Relaxed structures: P63/mmc Ta2AlC(0001) on Fm-3m ZrC(100)

16 cells of Ta2AlC(0001) on 11 of ZrC(100), with [5-720] along [01-2]; the film is strained by −1.8% and −4.9% in the plane and +2.6% along its normal. The learned potential PET-MAD placed the film on the substrate, for up to three pairs of terminations. DFT then relaxed up to 6 Å on each side of the interface, with the rest of the substrate held and the rest of the film rigid, and the same atoms of each slab alone.

The interface (32 Al, 87 C, 64 Ta and 55 Zr atoms), relaxed in r2SCAN+rVV10:
238
Lattice="3.3272 9.9815 0 -9.9815 6.6543 0 0 0 38.4" pbc="T T F"
C -1.665 1.66 7.321
C -4.992 4.987 7.321
C -1.665 4.987 7.321
C 1.662 4.988 7.321
C -8.319 8.315 7.321
C -4.992 8.315 7.321
C -1.665 8.315 7.321
C 1.662 8.315 7.321
C -4.992 11.642 7.321
C -1.665 11.642 7.321
C -4.992 14.969 7.321
Zr -3.33 3.326 7.397
Zr -0.003 3.326 7.397
Zr -6.657 6.654 7.397
Zr -3.33 6.654 7.397
Zr -0.003 6.654 7.397
Zr -6.657 9.981 7.397
Zr -3.33 9.981 7.397
Zr -0.003 9.981 7.397
Zr 3.324 9.981 7.397
Zr -6.657 13.308 7.397
Zr -3.33 13.308 7.397
Zr -1.665 1.665 9.69
C -3.33 3.325 9.652
C -0.003 3.325 9.652
Zr -4.992 4.992 9.69
Zr -1.665 4.992 9.69
Zr 1.662 4.992 9.69
C -6.657 6.653 9.652
C -3.33 6.652 9.652
C -0.003 6.652 9.652
Zr -8.319 8.319 9.69
Zr -4.992 8.319 9.69
Zr -1.665 8.319 9.69
Zr 1.662 8.319 9.69
C -6.657 9.98 9.652
C -3.33 9.98 9.652
C -0.003 9.98 9.652
C 3.324 9.98 9.652
Zr -4.992 11.646 9.69
Zr -1.665 11.646 9.69
C -6.657 13.307 9.652
C -3.33 13.307 9.652
Zr -4.992 14.973 9.69
Zr 0 0 12.01
C -1.664 1.664 12.01
Zr -3.327 3.327 12.01
Zr 0 3.327 12.01
C -4.991 4.991 12.01
C -1.664 4.991 12.01
C 1.664 4.991 12.01
Zr -6.654 6.654 12.01
Zr -3.327 6.654 12.01
Zr 0 6.654 12.01
C -8.318 8.318 12.01
C -4.991 8.318 12.01
C -1.664 8.318 12.01
C 1.664 8.318 12.01
Zr -6.654 9.982 12.01
Zr -3.327 9.982 12.01
Zr 0 9.982 12.01
C -4.991 11.645 12.01
C -1.664 11.645 12.01
Zr -6.654 13.309 12.01
Zr -3.327 13.309 12.01
C -4.991 14.972 12.01
Zr -1.673 1.679 14.253
Zr -4.998 4.991 14.302
Zr -1.667 4.996 14.266
Zr -8.336 8.315 14.328
Zr -4.986 8.309 14.269
Zr -1.65 8.314 14.279
Zr -4.982 11.628 14.27
Zr -8.303 11.652 14.328
C -0.025 0.024 14.353
C -3.319 3.343 14.439
C -0.033 3.332 14.36
C -6.638 6.649 14.379
C -3.326 6.657 14.449
C -0.025 6.659 14.379
Zr 1.672 8.341 14.356
C -6.628 9.975 14.357
C -3.333 9.967 14.436
C -0.008 10 14.423
Zr -1.659 11.638 14.378
C -6.635 13.293 14.354
C -3.325 13.29 14.418
Zr -4.997 14.956 14.352
Zr 0.088 3.344 16.588
Zr -9.945 6.639 16.611
Zr -6.784 6.648 16.599
Zr 0.156 6.663 16.612
Zr -6.719 9.977 16.568
Zr -6.664 13.33 16.601
Zr -3.39 3.421 16.712
Zr -3.341 6.648 16.739
C 1.711 8.254 16.722
C -8.342 8.368 16.69
Zr -3.313 9.887 16.699
Zr 0.148 10.03 16.713
C -8.299 11.596 16.691
Zr -3.454 13.265 16.682
C -5.035 15.04 16.703
C -1.682 11.606 17.176
C -4.896 11.5 17.332
C -5.069 5.036 17.38
C -1.797 1.847 17.515
C -1.729 5.018 17.509
C -1.579 8.185 17.546
C -4.97 8.268 17.455
Ta -8.385 8.477 19.004
Ta -8.239 11.454 19.011
Ta -1.095 3.495 19.144
Ta 1.931 7.729 19.095
Ta -5.241 15.51 19.074
Ta -3.434 5.138 19.21
Ta -0.93 6.399 19.165
Ta -5.785 6.889 19.196
Ta -3.231 8.148 19.212
Ta -5.615 9.761 19.156
Ta 2.131 10.587 19.249
Ta -2.984 11.14 19.206
Ta -0.304 12.108 19.203
Ta -5.444 12.652 19.221
Ta -6.011 4.051 19.277
Ta -0.636 9.244 19.3
C -0.132 1.986 20.399
C 0.04 4.893 20.369
C -7.622 6.992 20.394
C 2.993 9.036 20.43
C -7.437 9.909 20.358
C -7.245 12.813 20.397
C -2.675 3.623 20.523
C -2.485 6.574 20.549
C 0.248 7.78 20.469
C -4.935 8.272 20.547
C -2.276 9.523 20.548
C 0.46 10.69 20.548
C -4.714 11.169 20.514
C -2.01 12.438 20.534
C -4.493 14.079 20.487
C -5.121 5.366 20.589
Ta 0.84 3.383 21.675
Ta 1.041 6.269 21.72
Ta -9.338 7.12 21.701
Ta -6.685 8.405 21.736
Ta -6.479 11.292 21.733
Ta -6.249 14.187 21.742
Ta -1.84 2.125 21.792
Ta -4.349 3.808 21.818
Ta -1.638 5.045 21.792
Ta -6.882 5.499 21.784
Ta -4.156 6.743 21.83
Ta -1.444 7.963 21.827
Ta 1.267 9.169 21.78
Ta -3.961 9.656 21.811
Ta -1.242 10.882 21.823
Ta -3.75 12.561 21.799
Al -0.875 3.532 24.044
Al -3.37 5.196 24.044
Al -0.667 6.444 24.044
Al -5.866 6.859 24.044
Al 2.036 7.691 24.044
Al -3.162 8.107 24.044
Al -8.361 8.523 24.044
Al -0.459 9.355 24.044
Al -5.658 9.771 24.044
Al 2.244 10.602 24.044
Al -2.955 11.018 24.044
Al -8.153 11.434 24.044
Al -0.251 12.266 24.044
Al -5.45 12.682 24.044
Al -2.747 13.93 24.044
Al -5.242 15.593 24.044
Ta -1.869 2.144 26.307
Ta 0.834 3.392 26.307
Ta -4.365 3.807 26.307
Ta -1.661 5.055 26.307
Ta -6.86 5.471 26.307
Ta 1.042 6.303 26.307
Ta -4.157 6.719 26.307
Ta -9.355 7.135 26.307
Ta -1.453 7.966 26.307
Ta -6.652 8.382 26.307
Ta 1.25 9.214 26.307
Ta -3.949 9.63 26.307
Ta -1.246 10.878 26.307
Ta -6.444 11.293 26.307
Ta -3.741 12.541 26.307
Ta -6.236 14.205 26.307
C -0.146 2.001 27.609
C -2.642 3.664 27.609
C 0.061 4.912 27.609
C -5.137 5.328 27.609
C -2.434 6.575 27.609
C -7.633 6.991 27.609
C 0.27 7.823 27.609
C -4.929 8.239 27.609
C 2.973 9.071 27.609
C -2.226 9.487 27.609
C -7.425 9.902 27.609
C 0.477 10.734 27.609
C -4.721 11.15 27.609
C -2.018 12.398 27.609
C -7.217 12.814 27.609
C -4.513 14.062 27.609
Ta -0.922 3.523 28.901
Ta -3.418 5.187 28.901
Ta -0.714 6.435 28.901
Ta -5.913 6.851 28.901
Ta 1.989 7.682 28.901
Ta -3.21 8.098 28.901
Ta -8.408 8.514 28.901
Ta -0.506 9.346 28.901
Ta -5.705 9.762 28.901
Ta 2.197 10.594 28.901
Ta -3.002 11.01 28.901
Ta -8.2 11.426 28.901
Ta -0.298 12.257 28.901
Ta -5.497 12.673 28.901
Ta -2.794 13.921 28.901
Ta -5.289 15.584 28.901
Al -1.896 2.133 31.155
Al 0.807 3.381 31.155
Al -4.392 3.797 31.155
Al -1.688 5.045 31.155
Al -6.887 5.46 31.155
Al 1.015 6.292 31.155
Al -4.184 6.708 31.155
Al -9.382 7.124 31.155
Al -1.48 7.956 31.155
Al -6.679 8.372 31.155
Al 1.223 9.204 31.155
Al -3.976 9.62 31.155
Al -1.272 10.867 31.155
Al -6.471 11.283 31.155
Al -3.768 12.531 31.155
Al -6.263 14.194 31.155

The strained slab of P63/mmc Ta2AlC(0001) alone (32 Al, 32 C and 64 Ta atoms), relaxed in r2SCAN+rVV10:
128
Lattice="3.3272 9.9815 0 -9.9815 6.6543 0 0 0 25.6" pbc="T T F"
Ta -0.931 3.52 6.864
Ta -3.427 5.184 6.864
Ta -0.723 6.431 6.864
Ta -5.922 6.847 6.864
Ta 1.98 7.679 6.864
Ta -3.219 8.095 6.864
Ta -8.417 8.511 6.864
Ta -0.516 9.343 6.864
Ta -5.714 9.759 6.864
Ta 2.188 10.59 6.864
Ta -3.011 11.006 6.864
Ta -8.21 11.422 6.864
Ta -0.308 12.254 6.864
Ta -5.506 12.67 6.864
Ta -2.803 13.917 6.864
Ta -5.298 15.581 6.864
C -0.154 1.996 8.126
C -2.65 3.659 8.126
C 0.054 4.907 8.126
C -5.145 5.323 8.126
C -2.442 6.57 8.126
C -7.64 6.986 8.126
C 0.262 7.818 8.126
C -4.937 8.234 8.126
C 2.965 9.066 8.126
C -2.234 9.482 8.126
C -7.432 9.898 8.126
C 0.47 10.729 8.126
C -4.729 11.145 8.126
C -2.026 12.393 8.126
C -7.225 12.809 8.126
C -4.521 14.057 8.126
Ta -1.869 2.135 9.42
Ta 0.834 3.383 9.42
Ta -4.364 3.799 9.42
Ta -1.661 5.046 9.42
Ta -6.86 5.462 9.42
Ta 1.042 6.294 9.42
Ta -4.157 6.71 9.42
Ta -9.355 7.126 9.42
Ta -1.453 7.958 9.42
Ta -6.652 8.373 9.42
Ta 1.25 9.205 9.42
Ta -3.948 9.621 9.42
Ta -1.245 10.869 9.42
Ta -6.444 11.285 9.42
Ta -3.741 12.532 9.42
Ta -6.236 14.196 9.42
Al -0.876 3.526 11.688
Al -3.372 5.189 11.688
Al -0.669 6.437 11.688
Al -5.867 6.853 11.688
Al 2.035 7.685 11.688
Al -3.164 8.101 11.688
Al -8.363 8.516 11.688
Al -0.46 9.348 11.688
Al -5.659 9.764 11.688
Al 2.243 10.596 11.688
Al -2.956 11.012 11.688
Al -8.155 11.428 11.688
Al -0.253 12.259 11.688
Al -5.451 12.675 11.688
Al -2.748 13.923 11.688
Al -5.243 15.587 11.688
Ta -1.871 2.137 13.952
Ta 0.833 3.385 13.952
Ta -4.366 3.801 13.952
Ta -1.663 5.048 13.952
Ta -6.861 5.464 13.952
Ta 1.041 6.296 13.952
Ta -4.158 6.712 13.952
Ta -9.357 7.128 13.952
Ta -1.455 7.96 13.952
Ta -6.653 8.376 13.952
Ta 1.249 9.207 13.952
Ta -3.95 9.623 13.952
Ta -1.247 10.871 13.952
Ta -6.445 11.287 13.952
Ta -3.742 12.535 13.952
Ta -6.237 14.198 13.952
C -0.148 1.994 15.254
C -2.643 3.658 15.254
C 0.06 4.905 15.254
C -5.138 5.321 15.254
C -2.435 6.569 15.254
C -7.634 6.985 15.254
C 0.268 7.816 15.254
C -4.931 8.232 15.254
C 2.971 9.064 15.254
C -2.227 9.48 15.254
C -7.426 9.896 15.254
C 0.476 10.728 15.254
C -4.723 11.144 15.254
C -2.019 12.391 15.254
C -7.218 12.807 15.254
C -4.515 14.055 15.254
Ta -0.924 3.517 16.546
Ta -3.419 5.18 16.546
Ta -0.716 6.428 16.546
Ta -5.914 6.844 16.546
Ta 1.988 7.676 16.546
Ta -3.211 8.092 16.546
Ta -8.41 8.508 16.546
Ta -0.508 9.339 16.546
Ta -5.706 9.755 16.546
Ta 2.196 10.587 16.546
Ta -3.003 11.003 16.546
Ta -8.202 11.419 16.546
Ta -0.3 12.251 16.546
Ta -5.498 12.667 16.546
Ta -2.795 13.914 16.546
Ta -5.29 15.578 16.546
Al -1.898 2.127 18.8
Al 0.806 3.374 18.8
Al -4.393 3.79 18.8
Al -1.69 5.038 18.8
Al -6.888 5.454 18.8
Al 1.014 6.286 18.8
Al -4.185 6.702 18.8
Al -9.384 7.118 18.8
Al -1.482 7.949 18.8
Al -6.68 8.365 18.8
Al 1.222 9.197 18.8
Al -3.977 9.613 18.8
Al -1.274 10.861 18.8
Al -6.472 11.277 18.8
Al -3.769 12.524 18.8
Al -6.264 14.188 18.8
